Relaxed structures from a DFT study of B in place of Al at the 180° domain wall on (10-10) in wurtzite AlN

They can include metastable forms and reference structures, such as a clean host or a free molecule. Learned potentials proposed many of the starting structures, and made any amorphous part.

The defect with the wall at one place (Al215BN216), relaxed in r2SCAN+rVV10:
432
Lattice="14.9181 0 0 0 12.4148 0 -0.0006 1.5534 24.2525" pbc="T T T"
N 2.709 2.243 0.939
Al 4.63 2.243 0.946
N 7.683 2.243 0.939
Al 9.604 2.243 0.946
N 12.655 2.243 0.938
Al 14.576 2.243 0.946
N 2.709 5.346 0.94
Al 4.63 5.346 0.946
N 7.683 5.346 0.94
Al 9.604 5.346 0.947
N 12.656 5.346 0.939
Al 14.576 5.346 0.948
N 2.709 8.45 0.94
Al 4.63 8.45 0.946
N 7.683 8.45 0.94
Al 9.603 8.45 0.946
N 12.655 8.45 0.939
Al 14.576 8.451 0.947
N 2.709 11.554 0.939
Al 4.63 11.554 0.946
N 7.683 11.554 0.939
Al 9.603 11.554 0.946
N 12.655 11.554 0.938
Al 14.576 11.554 0.946
N 0.239 0.691 1.818
Al 2.128 0.691 1.804
N 5.212 0.691 1.816
Al 7.101 0.691 1.804
N 10.185 0.691 1.816
Al 12.074 0.691 1.803
N 0.239 3.793 1.819
Al 2.128 3.794 1.805
N 5.212 3.794 1.816
Al 7.101 3.794 1.804
N 10.186 3.794 1.816
Al 12.075 3.794 1.804
N 0.239 6.899 1.819
Al 2.128 6.899 1.805
N 5.212 6.898 1.816
Al 7.101 6.899 1.804
N 10.186 6.898 1.816
Al 12.075 6.899 1.804
N 0.239 10.002 1.818
Al 2.128 10.002 1.804
N 5.212 10.002 1.816
Al 7.101 10.002 1.804
N 10.185 10.002 1.816
Al 12.074 10.002 1.803
N 2.718 0.69 3.605
Al 4.615 0.691 3.612
N 7.691 0.69 3.605
Al 9.588 0.691 3.613
N 12.664 0.691 3.603
Al 14.56 0.69 3.615
N 2.718 3.793 3.606
Al 4.615 3.794 3.612
N 7.692 3.794 3.605
Al 9.589 3.794 3.613
N 12.665 3.793 3.605
Al 14.562 3.792 3.617
N 2.718 6.9 3.606
Al 4.615 6.899 3.612
N 7.692 6.899 3.605
Al 9.589 6.899 3.613
N 12.665 6.9 3.605
Al 14.562 6.901 3.617
N 2.718 10.003 3.605
Al 4.615 10.003 3.612
N 7.691 10.003 3.605
Al 9.588 10.003 3.613
N 12.664 10.002 3.603
Al 14.56 10.004 3.616
N 0.231 2.238 4.513
Al 2.128 2.241 4.497
N 5.204 2.242 4.504
Al 7.102 2.242 4.495
N 10.179 2.242 4.503
Al 12.076 2.241 4.496
N 0.233 5.346 4.503
Al 2.129 5.347 4.494
N 5.205 5.347 4.501
Al 7.102 5.347 4.493
N 10.178 5.347 4.501
Al 12.075 5.347 4.494
N 0.231 8.456 4.513
Al 2.128 8.453 4.497
N 5.204 8.451 4.504
Al 7.102 8.451 4.495
N 10.179 8.451 4.503
Al 12.076 8.452 4.496
N 0.232 11.554 4.51
Al 2.128 11.554 4.497
N 5.204 11.554 4.504
Al 7.102 11.554 4.497
N 10.177 11.554 4.504
Al 12.074 11.554 4.493
N 2.72 2.238 6.295
Al 4.609 2.241 6.304
N 7.7 2.239 6.292
Al 9.589 2.239 6.305
N 12.673 2.241 6.293
Al 14.56 2.235 6.319
N 2.727 5.347 6.289
Al 4.615 5.347 6.301
N 7.699 5.347 6.289
Al 9.588 5.347 6.301
N 12.671 5.347 6.29
Al 14.559 5.347 6.303
N 2.719 8.455 6.295
Al 4.609 8.453 6.304
N 7.7 8.455 6.292
Al 9.589 8.454 6.305
N 12.673 8.453 6.293
Al 14.56 8.459 6.319
N 2.716 11.554 6.296
Al 4.605 11.554 6.303
N 7.701 11.554 6.294
Al 9.591 11.554 6.308
N 12.674 11.554 6.285
Al 14.559 11.554 6.312
N 0.209 0.678 7.207
Al 2.132 0.689 7.172
N 5.189 0.689 7.167
Al 7.108 0.69 7.162
N 10.18 0.691 7.171
Al 12.101 0.686 7.162
N 0.223 3.795 7.167
Al 2.142 3.795 7.158
N 5.196 3.794 7.163
Al 7.118 3.793 7.157
N 10.169 3.794 7.164
Al 12.089 3.794 7.158
N 0.223 6.899 7.167
Al 2.142 6.898 7.158
N 5.196 6.9 7.163
Al 7.118 6.9 7.157
N 10.169 6.899 7.164
Al 12.089 6.9 7.158
N 0.209 10.015 7.207
Al 2.132 10.005 7.171
N 5.189 10.005 7.167
Al 7.108 10.004 7.162
N 10.18 10.003 7.171
Al 12.101 10.007 7.162
N 2.243 0.694 9.045
Al 5.275 0.686 9.047
N 7.199 0.688 9.04
Al 10.286 0.684 9.048
N 12.217 0.674 9.042
Al 0.326 3.795 9.044
N 2.244 3.797 9.035
Al 5.298 3.794 9.042
N 7.219 3.793 9.036
Al 10.268 3.792 9.042
N 12.189 3.792 9.037
Al 0.326 6.899 9.044
N 2.244 6.897 9.035
Al 5.298 6.9 9.042
N 7.219 6.901 9.036
Al 10.268 6.902 9.042
N 12.189 6.902 9.037
N 2.243 10 9.045
Al 5.275 10.008 9.047
N 7.199 10.006 9.04
Al 10.286 10.011 9.048
N 12.217 10.02 9.042
Al 0.333 0.673 9.103
Al 0.333 10.021 9.103
Al 2.824 2.247 9.899
N 4.708 2.246 9.908
Al 7.796 2.237 9.9
N 9.691 2.236 9.911
Al 12.779 2.24 9.896
N 14.661 2.245 9.908
Al 2.826 5.347 9.899
N 4.714 5.347 9.909
Al 7.799 5.347 9.898
N 9.688 5.347 9.909
Al 12.771 5.347 9.897
N 14.658 5.347 9.909
Al 2.824 8.447 9.899
N 4.708 8.448 9.908
N 14.661 8.449 9.908
Al 7.796 8.457 9.9
N 9.691 8.458 9.911
Al 12.779 8.454 9.896
Al 2.769 11.554 9.928
N 4.67 11.554 9.927
Al 7.793 11.554 9.896
N 9.678 11.554 9.906
Al 12.814 11.555 9.946
N 14.731 11.555 10.119
Al 0.344 2.19 11.688
N 2.231 2.242 11.694
Al 5.295 2.236 11.703
N 7.195 2.24 11.697
Al 10.297 2.235 11.704
N 12.201 2.224 11.7
Al 0.337 5.347 11.701
N 2.231 5.347 11.697
Al 5.312 5.347 11.702
N 7.208 5.347 11.697
Al 10.289 5.347 11.701
N 12.187 5.347 11.698
Al 0.344 8.504 11.688
N 2.231 8.452 11.694
Al 5.295 8.459 11.702
N 7.195 8.454 11.697
Al 10.297 8.46 11.704
N 12.202 8.47 11.7
B 0.375 11.555 11.706
N 2.028 11.555 11.7
Al 5.308 11.555 11.702
N 7.2 11.555 11.696
Al 10.269 11.555 11.701
N 12.145 11.555 11.693
N 14.737 10.181 12.488
N 14.737 12.928 12.488
Al 2.817 3.793 12.588
N 4.717 3.794 12.59
Al 7.794 3.792 12.587
N 9.698 3.791 12.586
Al 12.772 3.786 12.586
N 14.671 3.765 12.581
Al 2.817 6.902 12.588
N 4.717 6.901 12.59
Al 7.794 6.903 12.587
N 9.698 6.904 12.586
Al 12.772 6.908 12.586
N 14.672 6.93 12.581
Al 2.763 10.022 12.579
N 4.679 10.018 12.582
Al 7.79 10.002 12.589
N 9.685 10.002 12.59
Al 12.807 10.045 12.563
Al 2.763 13.087 12.579
N 4.679 13.092 12.582
Al 7.79 13.107 12.589
N 9.685 13.107 12.59
Al 12.807 13.064 12.563
Al 0.342 10.045 14.339
Al 0.342 13.064 14.339
Al 0.34 3.788 14.373
N 2.235 3.795 14.381
Al 5.309 3.794 14.382
N 7.208 3.794 14.381
Al 10.284 3.794 14.38
N 12.182 3.794 14.378
Al 0.34 6.907 14.373
N 2.235 6.9 14.381
Al 5.309 6.9 14.382
N 7.208 6.9 14.381
Al 10.284 6.901 14.38
N 12.182 6.901 14.378
N 2.232 10.008 14.383
Al 5.292 10.006 14.376
N 7.194 10.004 14.378
Al 10.294 10.005 14.373
N 12.199 10.008 14.359
N 2.232 13.101 14.383
Al 5.292 13.103 14.376
N 7.194 13.105 14.378
Al 10.294 13.104 14.373
N 12.199 13.101 14.359
N 14.671 2.218 15.239
N 14.671 8.476 15.239
Al 2.819 2.24 15.272
N 4.717 2.242 15.274
Al 7.794 2.24 15.273
N 9.696 2.238 15.272
Al 12.773 2.237 15.262
Al 2.823 5.347 15.274
N 4.722 5.347 15.276
Al 7.795 5.347 15.275
N 9.694 5.347 15.274
Al 12.769 5.347 15.27
N 14.668 5.347 15.263
Al 2.819 8.454 15.272
N 4.717 8.453 15.274
Al 7.794 8.455 15.273
N 9.696 8.456 15.272
Al 12.773 8.458 15.262
Al 2.822 11.555 15.28
N 4.716 11.555 15.28
Al 7.793 11.555 15.271
N 9.697 11.555 15.27
Al 12.774 11.555 15.273
N 14.666 11.555 15.279
Al 0.335 2.234 17.048
Al 0.335 8.461 17.048
N 2.232 2.242 17.064
Al 5.309 2.243 17.067
N 7.208 2.243 17.066
Al 10.284 2.242 17.065
N 12.184 2.241 17.058
Al 0.337 5.347 17.059
N 2.234 5.347 17.066
Al 5.309 5.348 17.069
N 7.208 5.347 17.068
Al 10.283 5.348 17.066
N 12.181 5.348 17.063
N 2.232 8.453 17.064
Al 5.309 8.452 17.067
N 7.208 8.452 17.066
Al 10.284 8.453 17.065
N 12.184 8.454 17.058
Al 0.338 11.555 17.066
N 2.234 11.555 17.071
Al 5.31 11.555 17.069
N 7.209 11.555 17.066
Al 10.281 11.555 17.065
N 12.179 11.555 17.062
N 14.667 3.79 17.949
N 14.667 6.905 17.949
Al 2.821 3.794 17.96
N 4.72 3.795 17.963
Al 7.796 3.795 17.962
N 9.695 3.794 17.962
Al 12.769 3.794 17.956
Al 2.821 6.901 17.96
N 4.72 6.9 17.963
Al 7.796 6.9 17.962
N 9.695 6.901 17.962
Al 12.769 6.901 17.956
Al 2.823 10.003 17.964
N 4.721 10.003 17.965
Al 7.796 10.003 17.963
N 9.694 10.003 17.963
Al 12.768 10.004 17.96
N 14.666 10.003 17.96
Al 2.823 13.107 17.963
N 4.721 13.107 17.965
Al 7.796 13.107 17.963
N 9.694 13.107 17.963
Al 12.768 13.106 17.96
N 14.666 13.106 17.96
Al 0.334 3.794 19.749
Al 0.334 6.902 19.749
N 2.233 3.795 19.753
Al 5.307 3.796 19.758
N 7.207 3.796 19.756
Al 10.281 3.795 19.756
N 12.181 3.795 19.751
N 2.233 6.9 19.753
Al 5.307 6.9 19.758
N 7.207 6.9 19.756
Al 10.281 6.9 19.756
N 12.181 6.901 19.751
Al 0.335 10.002 19.756
N 2.234 10.003 19.756
Al 5.307 10.003 19.759
N 7.207 10.003 19.757
Al 10.28 10.003 19.758
N 12.18 10.003 19.754
Al 0.335 13.107 19.755
N 2.234 13.107 19.756
Al 5.307 13.107 19.759
N 7.207 13.107 19.756
Al 10.28 13.107 19.758
N 12.18 13.107 19.753
Al 2.824 2.244 20.647
Al 7.798 2.244 20.648
Al 12.771 2.244 20.645
Al 2.824 5.348 20.645
Al 7.798 5.348 20.647
Al 12.771 5.348 20.643
N 14.667 5.348 20.646
Al 2.824 8.451 20.648
Al 7.798 8.451 20.648
Al 12.77 8.451 20.646
Al 2.824 11.555 20.648
Al 7.798 11.555 20.648
Al 12.771 11.555 20.646
N 4.72 2.244 20.654
N 9.694 2.244 20.653
N 14.666 2.245 20.651
N 4.72 5.348 20.653
N 9.694 5.348 20.652
N 4.72 8.451 20.655
N 9.694 8.451 20.654
N 14.666 8.451 20.651
N 4.72 11.555 20.654
N 9.694 11.555 20.654
N 14.666 11.555 20.652
N 2.226 2.244 22.442
N 7.199 2.244 22.443
N 12.172 2.244 22.441
Al 0.337 5.348 22.449
N 2.226 5.348 22.441
N 7.199 5.348 22.442
N 12.173 5.348 22.439
N 2.226 8.451 22.443
N 7.199 8.451 22.443
N 12.173 8.451 22.441
N 2.226 11.555 22.443
N 7.199 11.555 22.443
N 12.172 11.555 22.441
Al 0.338 2.244 22.452
Al 5.31 2.244 22.454
Al 10.284 2.244 22.453
Al 5.31 5.348 22.453
Al 10.284 5.348 22.453
Al 0.338 8.451 22.452
Al 5.31 8.451 22.454
Al 10.284 8.451 22.454
Al 0.338 11.555 22.453
Al 5.31 11.555 22.454
Al 10.284 11.555 22.454
Al 2.808 3.796 23.312
N 4.729 3.796 23.319
Al 7.782 3.796 23.312
N 9.703 3.796 23.319
Al 12.755 3.796 23.311
N 14.675 3.797 23.317
Al 2.808 6.899 23.313
N 4.728 6.899 23.32
Al 7.782 6.899 23.313
N 9.703 6.899 23.319
Al 12.755 6.899 23.312
N 14.675 6.899 23.319
Al 2.808 10.003 23.313
N 4.729 10.003 23.319
Al 7.782 10.003 23.313
N 9.702 10.003 23.319
Al 12.755 10.003 23.312
N 14.675 10.003 23.319
Al 2.808 13.107 23.312
N 4.729 13.107 23.319
Al 7.782 13.107 23.313
N 9.702 13.107 23.319
Al 12.755 13.107 23.311
N 14.675 13.107 23.318

The defect with the wall at one place (Al215BN216), relaxed in r2SCAN+rVV10:
432
Lattice="14.9181 0 0 0 12.4148 0 -0.0006 1.5534 24.2525" pbc="T T T"
N 2.709 2.242 0.941
Al 4.629 2.243 0.946
N 7.683 2.243 0.938
Al 9.604 2.243 0.944
N 12.656 2.242 0.938
Al 14.576 2.242 0.947
N 2.708 5.346 0.942
Al 4.629 5.346 0.947
N 7.683 5.346 0.938
Al 9.604 5.346 0.945
N 12.656 5.346 0.939
Al 14.577 5.346 0.949
Al 9.604 8.45 0.945
N 2.709 8.451 0.941
Al 4.629 8.45 0.946
N 7.683 8.45 0.938
N 12.656 8.45 0.939
Al 14.576 8.451 0.948
N 2.709 11.554 0.941
Al 4.63 11.554 0.946
N 7.683 11.554 0.938
Al 9.603 11.554 0.945
N 12.655 11.554 0.938
Al 14.576 11.554 0.947
N 0.239 0.69 1.82
Al 2.127 0.691 1.807
N 5.212 0.691 1.816
Al 7.101 0.691 1.803
N 10.185 0.691 1.814
Al 12.074 0.691 1.804
N 0.239 3.793 1.821
Al 2.127 3.793 1.807
N 5.212 3.794 1.816
Al 7.101 3.794 1.803
N 10.186 3.794 1.814
Al 12.075 3.794 1.804
N 0.239 6.9 1.821
Al 2.127 6.899 1.807
N 5.212 6.898 1.816
Al 7.101 6.898 1.803
N 10.186 6.898 1.814
Al 12.075 6.899 1.804
N 0.239 10.003 1.821
Al 2.128 10.003 1.807
N 5.212 10.002 1.816
Al 7.101 10.002 1.803
N 10.185 10.002 1.815
Al 12.074 10.002 1.804
N 2.716 0.69 3.608
Al 4.612 0.69 3.611
N 7.69 0.691 3.603
Al 9.586 0.691 3.609
N 12.663 0.69 3.604
Al 14.559 0.689 3.617
N 2.716 3.792 3.609
Al 4.612 3.794 3.612
N 7.69 3.794 3.603
Al 9.587 3.794 3.609
N 12.665 3.793 3.605
Al 14.56 3.791 3.619
N 2.716 6.901 3.609
Al 4.612 6.899 3.612
N 7.69 6.899 3.603
Al 9.587 6.899 3.609
N 12.665 6.9 3.605
Al 14.56 6.902 3.619
N 2.716 10.004 3.608
Al 4.612 10.003 3.611
N 7.69 10.002 3.603
Al 9.586 10.002 3.61
N 12.663 10.003 3.604
Al 14.559 10.004 3.618
N 0.23 2.236 4.518
Al 2.129 2.239 4.506
N 5.202 2.242 4.504
Al 7.102 2.243 4.497
N 10.178 2.243 4.5
Al 12.078 2.241 4.5
N 0.232 5.346 4.504
Al 2.13 5.346 4.5
N 5.204 5.346 4.501
Al 7.103 5.346 4.497
N 10.177 5.346 4.5
Al 12.077 5.346 4.497
N 0.23 8.457 4.517
Al 2.129 8.454 4.506
N 5.202 8.451 4.504
Al 7.102 8.45 4.497
N 10.178 8.45 4.5
Al 12.078 8.452 4.5
N 0.23 11.554 4.517
Al 2.129 11.554 4.506
N 5.203 11.554 4.503
Al 7.102 11.554 4.498
N 10.176 11.554 4.501
Al 12.075 11.554 4.499
N 2.712 2.235 6.305
Al 4.613 2.241 6.299
N 7.688 2.242 6.292
Al 9.588 2.243 6.294
N 12.665 2.24 6.296
Al 14.564 2.23 6.319
N 2.717 5.347 6.295
Al 4.617 5.347 6.295
N 7.69 5.347 6.292
Al 9.59 5.347 6.295
N 12.663 5.347 6.293
Al 14.562 5.347 6.298
N 2.712 8.459 6.305
Al 4.613 8.453 6.299
N 7.688 8.451 6.292
Al 9.588 8.451 6.294
N 12.665 8.454 6.296
Al 14.564 8.463 6.319
N 2.714 11.554 6.301
Al 4.612 11.554 6.298
N 7.687 11.554 6.294
Al 9.588 11.554 6.296
N 12.661 11.554 6.294
Al 14.558 11.554 6.316
N 0.226 0.673 7.24
Al 2.122 0.683 7.205
N 5.197 0.69 7.195
Al 7.094 0.692 7.184
N 10.176 0.692 7.188
Al 12.073 0.69 7.187
N 0.231 3.794 7.192
Al 2.125 3.794 7.185
N 5.203 3.794 7.189
Al 7.099 3.794 7.182
N 10.176 3.794 7.189
Al 12.072 3.794 7.182
N 0.231 6.9 7.192
Al 2.125 6.899 7.185
N 5.203 6.899 7.189
Al 7.099 6.899 7.182
N 10.176 6.899 7.189
Al 12.072 6.9 7.182
N 0.226 10.021 7.24
Al 2.122 10.011 7.205
N 5.197 10.004 7.195
Al 7.094 10.002 7.183
N 10.176 10.001 7.188
Al 12.073 10.004 7.187
N 2.709 0.672 9.006
Al 4.601 0.684 8.995
N 7.694 0.695 8.976
Al 9.582 0.695 8.985
N 12.669 0.685 8.981
N 2.724 3.795 8.979
Al 4.611 3.796 8.987
N 7.698 3.793 8.978
Al 9.588 3.794 8.99
N 12.672 3.794 8.975
Al 14.559 3.793 8.991
N 2.724 6.899 8.979
Al 4.611 6.898 8.987
N 7.698 6.901 8.978
Al 9.588 6.9 8.99
N 12.672 6.9 8.975
Al 14.559 6.901 8.991
N 2.709 10.022 9.006
Al 4.601 10.01 8.995
N 7.694 9.999 8.976
Al 9.582 9.999 8.985
N 12.669 10.009 8.981
Al 14.554 0.669 9.06
Al 14.554 10.025 9.06
Al 2.143 2.244 9.848
N 5.184 2.24 9.848
Al 7.105 2.243 9.845
Al 12.094 2.24 9.841
Al 2.139 5.347 9.847
N 5.196 5.347 9.85
Al 7.116 5.347 9.844
N 10.172 5.347 9.85
Al 12.093 5.347 9.841
Al 2.143 8.45 9.848
N 5.184 8.453 9.848
Al 7.105 8.451 9.845
Al 12.094 8.453 9.841
Al 7.12 11.554 9.842
N 10.149 11.554 9.841
Al 12.071 11.554 9.845
N 0.224 2.245 9.851
N 10.176 2.243 9.853
N 0.22 5.347 9.851
N 0.224 8.449 9.851
N 10.176 8.451 9.853
Al 2.083 11.554 9.905
N 5.197 11.554 9.855
N 0.181 11.554 10.067
Al 0.329 2.185 11.716
N 2.244 2.239 11.723
Al 5.276 2.237 11.726
N 7.199 2.241 11.723
Al 10.287 2.235 11.73
N 12.219 2.222 11.719
Al 0.318 5.347 11.727
N 2.238 5.347 11.724
Al 5.295 5.347 11.728
N 7.217 5.347 11.722
Al 10.276 5.347 11.726
N 12.201 5.347 11.72
Al 0.329 8.509 11.716
N 2.244 8.455 11.723
Al 5.276 8.458 11.726
N 7.199 8.453 11.723
Al 10.287 8.46 11.73
N 12.219 8.472 11.719
B 0.41 11.555 11.734
Al 5.31 11.555 11.729
N 7.22 11.555 11.722
Al 10.248 11.554 11.721
N 12.14 11.555 11.706
N 2.058 11.555 11.782
Al 12.82 10.055 12.54
N 14.74 10.191 12.482
N 14.74 12.919 12.482
Al 12.82 13.055 12.54
Al 2.82 3.794 12.584
N 4.708 3.794 12.594
Al 7.8 3.792 12.58
N 9.693 3.79 12.588
Al 12.779 3.785 12.578
N 14.667 3.763 12.584
Al 2.82 6.901 12.584
N 4.708 6.9 12.594
Al 7.8 6.903 12.58
N 9.693 6.904 12.588
Al 12.779 6.91 12.578
N 14.667 6.932 12.584
Al 2.783 10.014 12.59
N 4.68 10.019 12.585
Al 7.796 9.998 12.584
N 9.678 10 12.591
Al 2.783 13.095 12.59
N 4.68 13.09 12.585
Al 7.796 13.111 12.584
N 9.678 13.109 12.591
Al 0.348 10.046 14.341
N 12.207 10.01 14.349
Al 0.348 13.063 14.341
N 12.207 13.1 14.349
Al 0.344 3.787 14.377
N 2.237 3.795 14.383
Al 5.314 3.794 14.386
N 7.211 3.794 14.38
Al 10.289 3.793 14.384
N 12.184 3.793 14.375
Al 0.344 6.907 14.377
N 2.237 6.899 14.383
Al 5.314 6.9 14.386
N 7.211 6.901 14.38
Al 10.289 6.901 14.383
N 12.184 6.901 14.375
N 2.236 10.005 14.391
Al 5.301 10.006 14.383
N 7.199 10.004 14.378
Al 10.303 10.005 14.372
N 2.236 13.104 14.391
Al 5.301 13.103 14.383
N 7.199 13.105 14.378
Al 10.303 13.104 14.372
N 14.674 2.217 15.237
N 14.674 8.477 15.237
Al 2.821 2.243 15.275
N 4.72 2.242 15.275
Al 7.798 2.24 15.271
N 9.701 2.237 15.27
Al 12.775 2.235 15.255
Al 2.825 5.347 15.274
N 4.724 5.347 15.276
Al 7.797 5.347 15.272
N 9.697 5.347 15.272
Al 12.77 5.347 15.266
N 14.67 5.347 15.262
Al 2.821 8.452 15.275
N 4.72 8.452 15.275
Al 7.798 8.455 15.271
N 9.701 8.457 15.27
Al 12.775 8.46 15.256
Al 2.824 11.555 15.283
N 4.72 11.555 15.281
Al 7.797 11.555 15.269
N 9.703 11.555 15.267
Al 12.777 11.555 15.265
N 14.671 11.555 15.278
Al 0.337 2.234 17.048
Al 0.337 8.461 17.048
N 2.235 2.243 17.067
Al 5.312 2.243 17.068
N 7.211 2.243 17.066
Al 10.287 2.241 17.063
N 12.187 2.24 17.054
Al 0.339 5.348 17.059
N 2.236 5.347 17.067
Al 5.312 5.348 17.07
N 7.211 5.348 17.067
Al 10.286 5.348 17.066
N 12.184 5.348 17.061
N 2.235 8.452 17.067
Al 5.312 8.452 17.068
N 7.211 8.452 17.066
Al 10.287 8.453 17.063
N 12.187 8.455 17.054
Al 0.341 11.555 17.066
N 2.237 11.555 17.074
Al 5.314 11.555 17.07
N 7.213 11.555 17.065
Al 10.285 11.555 17.063
N 12.183 11.555 17.058
N 14.669 3.79 17.948
N 14.669 6.905 17.948
Al 2.823 3.795 17.962
N 4.723 3.795 17.964
Al 7.799 3.795 17.961
N 9.698 3.794 17.96
Al 12.771 3.793 17.953
Al 2.823 6.9 17.962
N 4.723 6.9 17.964
Al 7.799 6.9 17.961
N 9.698 6.901 17.96
Al 12.771 6.902 17.953
Al 2.825 10.002 17.965
N 4.724 10.003 17.965
Al 7.799 10.003 17.962
N 9.698 10.004 17.961
Al 12.771 10.004 17.957
N 14.668 10.004 17.96
Al 2.825 13.107 17.965
N 4.724 13.107 17.965
Al 7.799 13.107 17.962
N 9.698 13.106 17.961
Al 12.771 13.105 17.957
N 14.668 13.106 17.96
Al 0.335 3.794 19.749
N 12.183 3.795 19.749
Al 0.335 6.902 19.749
N 12.183 6.901 19.749
N 2.235 3.796 19.755
Al 5.309 3.796 19.758
N 7.209 3.796 19.755
Al 10.283 3.795 19.755
N 2.235 6.9 19.755
Al 5.309 6.9 19.758
N 7.209 6.9 19.755
Al 10.283 6.9 19.755
Al 0.336 10.002 19.755
N 2.236 10.003 19.758
Al 5.31 10.003 19.76
N 7.209 10.003 19.756
Al 10.283 10.003 19.756
N 12.182 10.003 19.752
Al 0.336 13.107 19.755
N 2.236 13.107 19.757
Al 5.31 13.107 19.759
N 7.209 13.107 19.755
Al 10.283 13.106 19.756
N 12.182 13.106 19.751
Al 2.826 2.244 20.648
Al 7.8 2.244 20.647
Al 12.772 2.244 20.644
Al 2.825 5.348 20.646
Al 7.8 5.348 20.646
Al 12.772 5.348 20.642
N 14.668 5.348 20.645
Al 2.826 8.451 20.648
Al 7.8 8.451 20.647
Al 12.772 8.451 20.644
Al 2.826 11.555 20.648
Al 7.8 11.555 20.647
Al 12.772 11.555 20.645
N 4.722 2.244 20.654
N 9.696 2.244 20.652
N 14.667 2.244 20.651
N 4.721 5.348 20.654
N 9.696 5.348 20.651
N 4.722 8.451 20.655
N 9.696 8.451 20.652
N 14.667 8.451 20.651
N 4.722 11.555 20.655
N 9.695 11.555 20.652
N 14.668 11.555 20.652
N 2.227 2.244 22.443
N 7.2 2.244 22.442
N 12.174 2.244 22.44
Al 0.338 5.348 22.449
N 2.227 5.348 22.442
N 7.2 5.348 22.441
N 12.175 5.348 22.438
N 2.227 8.451 22.444
N 7.2 8.451 22.442
N 12.174 8.451 22.44
N 2.227 11.555 22.443
N 7.2 11.555 22.442
N 12.174 11.555 22.44
Al 0.338 2.244 22.452
Al 5.311 2.244 22.454
Al 10.285 2.244 22.452
Al 5.311 5.348 22.454
Al 10.285 5.348 22.451
Al 0.338 8.451 22.453
Al 5.311 8.451 22.455
Al 10.285 8.451 22.452
Al 0.339 11.555 22.453
Al 5.311 11.555 22.455
Al 10.285 11.555 22.453
Al 2.808 3.796 23.313
N 4.729 3.796 23.32
Al 7.783 3.796 23.311
N 9.703 3.796 23.317
Al 12.756 3.796 23.311
N 14.676 3.796 23.318
Al 2.808 6.899 23.314
N 4.729 6.899 23.32
Al 7.783 6.899 23.311
N 9.703 6.899 23.317
Al 12.756 6.899 23.312
N 14.677 6.899 23.32
Al 2.808 10.003 23.314
N 4.729 10.003 23.32
Al 7.782 10.003 23.312
N 9.703 10.003 23.318
Al 12.756 10.003 23.311
N 14.676 10.003 23.32
Al 2.808 13.107 23.313
N 4.729 13.107 23.32
Al 7.782 13.107 23.311
N 9.703 13.107 23.318
Al 12.756 13.107 23.311
N 14.676 13.107 23.319
